Relaxed surfaces of Nb9B2N8 (P-6m2)

Miller indices refer to the conventional cell with roughly a = 3.0 Å, c = 26.3 Å. A slab's termination, or an adsorbate's site, needn't be the most stable one. Unless it was free, the lattice is the bulk crystal's, which may come from another functional.

A (1 1 -2 18) slab (20 B, 80 N and 90 Nb atoms), relaxed in r2SCAN:
190
Lattice="5.1515 0 0 0 37.5536 0 0 0 24.4878" pbc="T T F"
Nb 2.503 18.418 7.401
B 1.715 20.793 7.4
B 3.373 20.811 7.365
N 1.777 16.374 7.476
N 1.777 12.262 7.628
Nb 2.598 14.098 7.571
N 1.771 25.178 7.632
Nb 2.604 1.771 7.693
N 1.77 4.095 7.675
Nb 2.602 5.893 7.698
N 1.769 8.19 7.675
Nb 2.61 9.988 7.674
Nb 2.569 22.975 7.666
Nb 2.629 26.979 7.676
N 1.781 29.278 7.655
Nb 2.611 31.077 7.68
N 1.773 33.409 7.659
Nb 2.604 35.205 7.686
N 1.775 37.525 7.667
B 0.813 19.614 8.235
B 4.265 19.601 8.281
Nb 0.067 17.262 8.383
Nb 5.123 0.736 8.63
Nb 5.123 4.857 8.637
Nb 5.128 8.96 8.63
Nb 5.15 13.054 8.557
N 4.265 15.141 8.563
Nb 5.106 21.833 8.574
Nb 5.113 25.915 8.603
Nb 5.123 30.046 8.618
Nb 5.124 34.169 8.623
N 4.257 11.025 8.735
N 4.236 23.899 8.727
N 4.25 27.997 8.745
N 4.247 2.807 8.764
N 4.249 6.927 8.769
N 4.249 32.116 8.75
N 4.249 36.239 8.757
Nb 2.604 16.237 9.426
N 1.737 14.143 9.527
B 1.696 18.534 9.533
B 3.436 18.525 9.465
Nb 2.587 12.079 9.629
Nb 2.553 20.748 9.638
N 1.741 22.845 9.626
N 1.735 26.981 9.645
N 1.735 1.793 9.669
Nb 2.576 3.844 9.682
N 1.734 5.915 9.678
Nb 2.576 7.962 9.686
N 1.737 10.031 9.662
Nb 2.568 24.911 9.664
Nb 2.576 29.031 9.665
N 1.737 31.103 9.656
Nb 2.577 33.153 9.668
N 1.737 35.225 9.663
Nb 2.577 37.275 9.676
Nb 5.143 15.161 10.528
N 4.321 13.066 10.614
B 0.852 17.429 10.571
B 4.283 17.43 10.602
N 4.315 0.697 10.692
Nb 5.145 2.751 10.7
N 4.313 4.821 10.699
Nb 5.143 6.875 10.708
N 4.312 8.95 10.702
Nb 5.147 11.003 10.681
Nb 5.119 19.68 10.665
N 4.295 21.747 10.697
Nb 5.139 23.806 10.678
N 4.306 25.882 10.677
Nb 5.147 27.935 10.682
N 4.316 30.005 10.679
Nb 5.147 32.06 10.688
N 4.316 34.128 10.685
Nb 5.146 36.182 10.694
Nb 2.579 1.699 11.748
N 1.724 3.769 11.749
Nb 2.575 9.959 11.746
N 1.734 12.03 11.708
Nb 2.585 14.112 11.655
B 1.715 16.355 11.694
B 3.437 16.358 11.692
Nb 2.578 22.747 11.725
N 1.718 24.825 11.721
Nb 2.576 26.885 11.731
N 1.723 28.953 11.729
Nb 2.58 31.008 11.735
N 1.727 33.076 11.734
Nb 2.581 35.13 11.741
N 1.726 37.198 11.742
Nb 2.576 5.824 11.754
N 1.719 7.903 11.754
Nb 2.578 18.605 11.772
N 1.709 20.699 11.751
N 4.284 10.948 12.737
Nb 0.002 13.042 12.715
Nb 5.151 21.688 12.742
N 4.295 23.743 12.734
Nb 0 25.823 12.734
N 4.299 27.877 12.739
Nb 0.004 29.948 12.74
N 4.302 32.002 12.746
Nb 0.005 34.071 12.746
Nb 0.004 0.639 12.753
N 4.299 2.694 12.759
Nb 0.001 4.762 12.757
N 4.294 6.822 12.767
Nb 0.002 8.899 12.763
B 0.861 15.289 12.796
B 4.29 15.291 12.793
Nb 0.01 17.535 12.833
N 4.31 19.617 12.779
N 4.302 36.125 12.754
N 1.74 1.641 13.809
Nb 2.571 3.712 13.806
N 1.731 5.765 13.811
Nb 2.563 7.84 13.81
N 1.72 9.9 13.79
Nb 2.543 11.967 13.823
Nb 2.571 20.644 13.807
N 1.736 22.697 13.786
Nb 2.567 24.772 13.78
N 1.737 26.826 13.789
Nb 2.569 28.896 13.787
N 1.739 30.95 13.796
Nb 2.571 33.019 13.793
N 1.74 35.072 13.803
Nb 2.572 37.141 13.8
B 1.707 14.217 13.885
B 3.428 14.218 13.916
N 1.746 18.581 13.874
Nb 2.567 16.486 13.96
N 4.313 0.544 14.832
Nb 0 2.616 14.823
N 4.311 4.666 14.842
Nb 5.144 6.735 14.824
N 4.313 21.616 14.826
Nb 0 23.684 14.801
N 4.309 25.732 14.81
Nb 0 27.803 14.806
N 4.311 29.853 14.818
Nb 0.001 31.925 14.812
N 4.312 33.975 14.825
Nb 0.002 36.048 14.82
N 4.316 8.802 14.862
Nb 5.129 10.899 14.85
Nb 0.011 19.568 14.859
B 0.86 13.122 15.022
B 4.271 13.113 14.955
N 4.312 17.504 14.961
Nb 0.028 15.41 15.062
N 1.675 3.65 15.743
N 1.673 24.72 15.718
N 1.671 28.839 15.724
N 1.673 32.961 15.73
N 1.673 37.084 15.737
N 1.66 7.748 15.761
N 1.681 20.622 15.753
Nb 2.547 1.601 15.869
Nb 2.537 5.732 15.885
Nb 2.531 9.814 15.914
N 1.689 16.506 15.925
Nb 2.575 18.592 15.931
Nb 2.552 22.687 15.858
Nb 2.547 26.79 15.851
Nb 2.547 30.911 15.858
Nb 2.549 35.031 15.864
Nb 2.643 14.385 16.105
B 1.689 12.045 16.207
B 3.389 12.032 16.252
Nb 0.035 0.57 16.808
N 4.357 2.369 16.833
Nb 0.054 4.668 16.812
Nb 5.145 8.672 16.822
Nb 0.034 21.659 16.814
N 4.345 23.456 16.813
Nb 0.026 25.754 16.79
N 4.346 27.552 16.813
Nb 0.028 29.876 16.795
N 4.351 31.675 16.821
Nb 0.028 33.995 16.802
N 4.349 35.792 16.828
N 4.346 6.469 16.856
Nb 0.022 17.549 16.917
N 4.353 19.385 16.86
N 4.352 15.273 17.011
B 0.797 10.836 17.123
B 4.29 10.854 17.088
Nb 5.078 13.229 17.087
